Relaxed structures: I-42d CuGaSe2(110) on I-42d CuInS2(110)

1 cell of CuGaSe2(110) on 1 of CuInS2(110), with [1-11] along [1-11]; the film is strained by +0.6% and −1.7% in the plane and +0.3% along its normal. The learned potential PET-MAD placed the film on the substrate, for up to three pairs of terminations. DFT then relaxed up to 6 Å on each side of the interface, with the rest of the substrate held and the rest of the film rigid, and the same atoms of each slab alone.

The interface (24 Cu, 12 Ga, 12 In, 24 S and 24 Se atoms), relaxed in r2SCAN+rVV10:
96
Lattice="6.7768 0 0 -2.3177 6.3681 0 0 0 60.48" pbc="T T F"
S 1.046 3.769 7.396
S 5.702 0.843 7.519
In 1.35 5.997 8.128
Cu -0.854 2.984 8.196
Cu 2.058 3.312 9.377
In 0.067 0.03 9.545
S 4.342 3.916 9.465
S 2.329 0.976 9.685
S 1.138 4.064 11.37
In 5.593 3.179 11.479
Cu 1.089 6.367 11.479
S 5.591 0.704 11.604
S 2.187 0.704 13.316
Cu 0 0 13.429
In 2.23 3.184 13.429
S 4.546 4.072 13.542
S 5.705 0.888 15.26
In 3.388 0 15.372
Cu -1.159 3.184 15.372
S 1.028 3.888 15.485
S 4.416 3.888 17.203
In 0 0 17.316
Cu 2.23 3.184 17.316
S 2.316 0.888 17.429
S 1.157 4.072 19.147
Cu 3.388 0 19.259
In -1.159 3.184 19.259
S 5.575 0.704 19.372
S 2.187 0.704 21.09
Cu 0 0 21.203
In 2.23 3.184 21.203
S 4.546 4.072 21.316
S 5.705 0.888 23.034
In 3.388 0 23.147
Cu -1.159 3.184 23.147
S 1.028 3.888 23.259
S 4.397 3.885 24.953
Cu 2.224 3.153 25.075
In -2.316 6.363 25.081
S 2.319 0.866 25.22
S 1.134 4.053 26.884
In 5.599 3.171 26.998
S 5.569 0.696 27.131
Cu 1.057 6.344 27.075
S 2.221 0.691 28.935
Cu -2.273 6.364 28.916
In 2.19 3.189 28.955
S 4.493 4.084 29.015
Se 5.557 0.832 30.843
Ga 3.267 0.04 30.882
Cu 5.423 3.227 30.874
Se 0.91 4.014 31.03
Ga 6.64 0.062 32.868
Se 2.141 0.866 32.869
Se 4.344 4.013 32.871
Cu 2.096 3.248 32.961
Cu 3.235 0.088 34.851
Se 5.507 0.83 34.867
Ga 5.471 3.24 34.865
Se 0.96 4.061 34.878
Cu 6.622 0.059 36.842
Se 2.107 0.826 36.831
Ga 2.082 3.237 36.844
Se 4.357 4.04 36.858
Ga 3.242 0.052 38.829
Se 5.517 0.855 38.814
Cu 5.46 3.241 38.826
Se 0.947 4.008 38.843
Ga 6.629 0.053 40.813
Se 2.127 0.856 40.827
Cu 2.075 3.243 40.81
Se 4.337 4.01 40.799
Cu 3.23 0.057 42.795
Se 5.494 0.824 42.811
Ga 5.471 3.236 42.797
Se 0.97 4.039 42.782
Cu 6.622 0.059 44.779
Se 2.107 0.826 44.768
Ga 2.082 3.237 44.781
Se 4.357 4.04 44.795
Ga 3.242 0.052 46.766
Se 5.517 0.855 46.751
Cu 5.46 3.241 46.763
Se 0.947 4.008 46.78
Ga 6.604 0.043 48.747
Se 4.359 4.004 48.728
Se 2.11 0.851 48.777
Cu 2.087 3.248 48.754
Se 5.429 0.827 50.704
Ga 5.544 3.238 50.721
Se 0.999 4.135 50.709
Cu 3.03 0.243 50.932
Ga 2.419 2.856 52.143
Cu -2.063 6.247 52.112
Se 4.449 3.961 52.726
Se 2.153 0.779 53.084

The strained slab of I-42d CuGaSe2(110) alone (12 Cu, 12 Ga and 24 Se atoms), relaxed in r2SCAN+rVV10:
48
Lattice="6.7768 0 0 -2.3177 6.3681 0 0 0 35.84" pbc="T T F"
Se 0.981 3.957 6.641
Se 5.6 0.771 6.999
Cu -0.914 3.051 7.617
Ga 1.249 6.033 7.582
Cu 1.865 3.431 8.793
Ga 6.706 0.06 9.001
Se 2.158 0.956 9.016
Se 4.267 4.013 9.02
Cu 3.247 0.068 10.967
Se 5.519 0.821 10.994
Ga 5.445 3.23 10.974
Se 0.949 4.038 10.95
Se 2.107 0.826 12.945
Cu 6.622 0.059 12.956
Ga 2.082 3.237 12.959
Se 4.357 4.04 12.973
Ga 3.242 0.052 14.944
Se 5.517 0.855 14.928
Cu 5.46 3.241 14.941
Se 0.947 4.008 14.957
Ga 6.629 0.053 16.927
Se 2.127 0.856 16.941
Cu 2.075 3.243 16.925
Se 4.337 4.01 16.914
Cu 3.23 0.057 18.909
Se 5.494 0.824 18.926
Ga 5.471 3.236 18.912
Se 0.97 4.039 18.897
Cu 6.622 0.059 20.893
Se 2.107 0.826 20.882
Ga 2.082 3.237 20.896
Se 4.357 4.04 20.91
Ga 3.242 0.052 22.88
Se 5.517 0.855 22.865
Cu 5.46 3.241 22.878
Se 0.947 4.008 22.894
Se 4.359 4.004 24.843
Ga 6.604 0.043 24.862
Se 2.11 0.851 24.892
Cu 2.087 3.248 24.869
Se 5.429 0.827 26.819
Ga 5.544 3.238 26.836
Se 0.999 4.135 26.823
Cu 3.03 0.243 27.046
Cu -2.063 6.247 28.226
Ga 2.419 2.856 28.258
Se 4.449 3.961 28.841
Se 2.153 0.779 29.199
